Relaxed structures: R-3m CdCl2(0001) on P42/mnm SnO2(100)

5 cells of CdCl2(0001) on 4 of SnO2(100), with [10-10] along [001]; the film is strained by −1.0% and −3.6% in the plane and +2.5% along its normal. The learned potential PET-MAD placed the film on the substrate, for up to three pairs of terminations. DFT then relaxed up to 6 Å on each side of the interface, with the rest of the substrate held and the rest of the film rigid, and the same atoms of each slab alone.

The interface (20 Cd, 40 Cl, 64 O and 32 Sn atoms), relaxed in r2SCAN+rVV10:
156
Lattice="-6.4097 0 0 -3.2048 -9.5039 0 0 0 56" pbc="T T F"
O -6.411 -7.779 6.925
O -3.206 -7.779 6.925
O -6.411 -3.027 6.925
O -3.206 -3.027 6.925
Sn -8.013 -7.183 7.959
Sn -4.808 -7.183 7.959
Sn -4.808 -2.431 7.959
Sn -1.603 -2.431 7.959
O -6.41 -6.079 8.819
O -3.205 -6.079 8.819
O -6.41 -1.327 8.819
O -3.205 -1.327 8.819
O -8.013 -8.531 9.477
O -4.809 -8.531 9.477
O -4.809 -3.779 9.477
O -1.604 -3.779 9.477
Sn -6.411 -9.499 10.361
Sn -3.206 -9.499 10.361
Sn -6.411 -4.747 10.361
Sn -3.206 -4.747 10.361
O -8.013 -5.681 11.269
O -4.809 -5.681 11.269
O -4.809 -0.93 11.269
O -1.604 -0.93 11.269
O -6.41 -8.053 11.82
O -3.205 -8.053 11.82
O -6.41 -3.301 11.82
O -3.205 -3.301 11.82
Sn -8.012 -7.128 12.733
Sn -4.807 -7.128 12.733
Sn -4.807 -2.376 12.733
Sn -1.602 -2.376 12.733
O -6.41 -6.204 13.657
O -3.205 -6.204 13.657
O -6.41 -1.452 13.657
O -3.205 -1.452 13.657
O -8.012 -8.58 14.186
O -4.807 -8.58 14.186
O -4.807 -3.828 14.186
O -1.602 -3.828 14.186
Sn -6.41 -4.752 15.109
Sn -3.205 -4.752 15.109
Sn -3.205 0 15.109
Sn 0 0 15.109
O -8.012 -5.676 16.033
O -4.807 -5.676 16.033
O -4.807 -0.923 16.033
O -1.602 -0.923 16.033
O -6.41 -8.052 16.562
O -3.205 -8.052 16.562
O -6.41 -3.3 16.562
O -3.205 -3.3 16.562
Sn -8.012 -7.128 17.485
Sn -4.807 -7.128 17.485
Sn -4.807 -2.376 17.485
Sn -1.602 -2.376 17.485
O -6.41 -6.204 18.409
O -3.205 -6.204 18.409
O -6.41 -1.452 18.409
O -3.205 -1.452 18.409
O -8.012 -8.58 18.938
O -4.807 -8.58 18.938
O -4.807 -3.828 18.938
O -1.602 -3.828 18.938
Sn -6.41 -4.752 19.861
Sn -3.205 -4.752 19.861
Sn -3.205 0 19.861
Sn 0 0 19.861
O -8.012 -5.682 20.771
O -4.807 -5.682 20.771
O -4.807 -0.929 20.771
O -1.602 -0.93 20.77
O -6.409 -8.062 21.326
O -3.205 -8.061 21.326
O -6.41 -3.31 21.326
O -3.205 -3.309 21.325
Sn -8.012 -7.123 22.233
Sn -4.808 -7.123 22.235
Sn -4.808 -2.371 22.234
Sn -1.603 -2.371 22.233
O -6.41 -6.147 23.111
O -3.204 -6.149 23.114
O -6.411 -1.395 23.111
O -3.205 -1.395 23.11
O -8.012 -8.446 23.783
O -4.809 -8.447 23.784
O -4.806 -3.694 23.784
O -1.604 -3.697 23.779
Sn -6.41 -4.809 24.631
Sn -3.205 -4.813 24.636
Sn -6.412 -0.057 24.634
Sn -3.206 -0.062 24.631
O -4.811 -5.444 25.645
O -4.811 -0.686 25.646
O -1.603 -0.685 25.65
O -8.009 -5.431 25.654
Cl -3.225 -8.573 28.204
Cl -6.442 -6.738 28.231
Cl -6.416 -2.915 28.191
Cl -3.254 -4.76 28.288
Cl -3.262 -1.018 28.302
Cd -4.305 -6.703 29.717
Cd -7.493 -4.801 29.685
Cd -1.085 -1.003 29.662
Cd -7.503 -8.598 29.753
Cd -4.306 -2.897 29.804
Cl -5.333 -8.611 31.194
Cl -8.564 -6.692 31.193
Cl -5.379 -4.815 31.211
Cl -2.109 -2.898 31.201
Cl -5.394 -0.986 31.208
Cl -7.553 -8.601 34.191
Cl -4.348 -6.7 34.191
Cl -7.553 -4.8 34.191
Cl -4.348 -2.899 34.191
Cl -1.144 -0.998 34.191
Cd -5.407 -8.602 35.678
Cd -8.612 -6.701 35.678
Cd -5.407 -4.8 35.678
Cd -2.202 -2.9 35.678
Cd -5.407 -0.999 35.678
Cl -3.26 -8.602 37.163
Cl -6.465 -6.701 37.163
Cl -3.26 -4.8 37.163
Cl -6.465 -2.899 37.163
Cl -3.26 -0.999 37.163
Cl -5.417 -8.601 40.13
Cl -8.621 -6.7 40.13
Cl -5.417 -4.8 40.13
Cl -2.212 -2.899 40.13
Cl -5.417 -0.998 40.13
Cd -3.27 -8.602 41.616
Cd -6.475 -6.701 41.616
Cd -3.27 -4.8 41.616
Cd -6.475 -2.9 41.616
Cd -3.27 -0.999 41.616
Cl -7.533 -8.602 43.102
Cl -4.328 -6.701 43.102
Cl -7.533 -4.8 43.102
Cl -4.328 -2.899 43.102
Cl -1.123 -0.999 43.102
Cl -3.305 -8.603 46.076
Cl -6.51 -6.702 46.076
Cl -3.305 -4.801 46.076
Cl -6.51 -2.9 46.076
Cl -3.305 -1 46.076
Cd -7.569 -8.605 47.557
Cd -4.364 -6.704 47.557
Cd -7.569 -4.803 47.557
Cd -4.364 -2.902 47.557
Cd -1.159 -1.002 47.557
Cl -5.424 -8.606 49.045
Cl -8.629 -6.705 49.045
Cl -5.424 -4.804 49.045
Cl -2.219 -2.903 49.045
Cl -5.424 -1.003 49.045

The strained slab of R-3m CdCl2(0001) alone (20 Cd and 40 Cl atoms), relaxed in r2SCAN+rVV10:
60
Lattice="-6.4097 0 0 -3.2048 -9.5039 0 0 0 34.56" pbc="T T F"
Cl -3.261 -8.601 6.87
Cl -6.467 -6.699 6.869
Cl -3.264 -4.798 6.872
Cl -6.465 -2.896 6.871
Cl -3.264 -0.999 6.872
Cd -7.525 -8.6 8.362
Cd -4.32 -6.7 8.36
Cd -7.524 -4.798 8.357
Cd -4.32 -2.898 8.367
Cd -1.116 -0.996 8.36
Cl -5.378 -8.602 9.843
Cl -8.581 -6.699 9.841
Cl -5.378 -4.8 9.842
Cl -2.171 -2.9 9.843
Cl -5.38 -0.997 9.843
Cl -7.559 -8.6 12.838
Cl -4.354 -6.699 12.838
Cl -7.559 -4.799 12.838
Cl -4.354 -2.898 12.838
Cl -1.15 -0.997 12.838
Cd -5.413 -8.601 14.324
Cd -8.618 -6.7 14.324
Cd -5.413 -4.799 14.324
Cd -2.208 -2.898 14.324
Cd -5.413 -0.998 14.324
Cl -3.266 -8.601 15.81
Cl -6.471 -6.7 15.81
Cl -3.266 -4.799 15.81
Cl -6.471 -2.898 15.81
Cl -3.266 -0.998 15.81
Cl -5.423 -8.6 18.776
Cl -8.628 -6.699 18.776
Cl -5.423 -4.799 18.776
Cl -2.218 -2.898 18.776
Cl -5.423 -0.997 18.776
Cd -3.276 -8.601 20.262
Cd -6.481 -6.7 20.262
Cd -3.276 -4.799 20.262
Cd -6.481 -2.898 20.262
Cd -3.276 -0.998 20.262
Cl -7.539 -8.601 21.748
Cl -4.334 -6.7 21.748
Cl -7.539 -4.799 21.748
Cl -4.334 -2.898 21.748
Cl -1.129 -0.998 21.748
Cl -3.311 -8.602 24.722
Cl -6.516 -6.701 24.722
Cl -3.311 -4.8 24.722
Cl -6.516 -2.899 24.722
Cl -3.311 -0.999 24.722
Cd -7.575 -8.604 26.203
Cd -4.37 -6.703 26.203
Cd -7.575 -4.802 26.203
Cd -4.37 -2.901 26.203
Cd -1.165 -1 26.203
Cl -5.43 -8.605 27.692
Cl -8.634 -6.704 27.692
Cl -5.43 -4.803 27.692
Cl -2.225 -2.902 27.692
Cl -5.43 -1.002 27.692
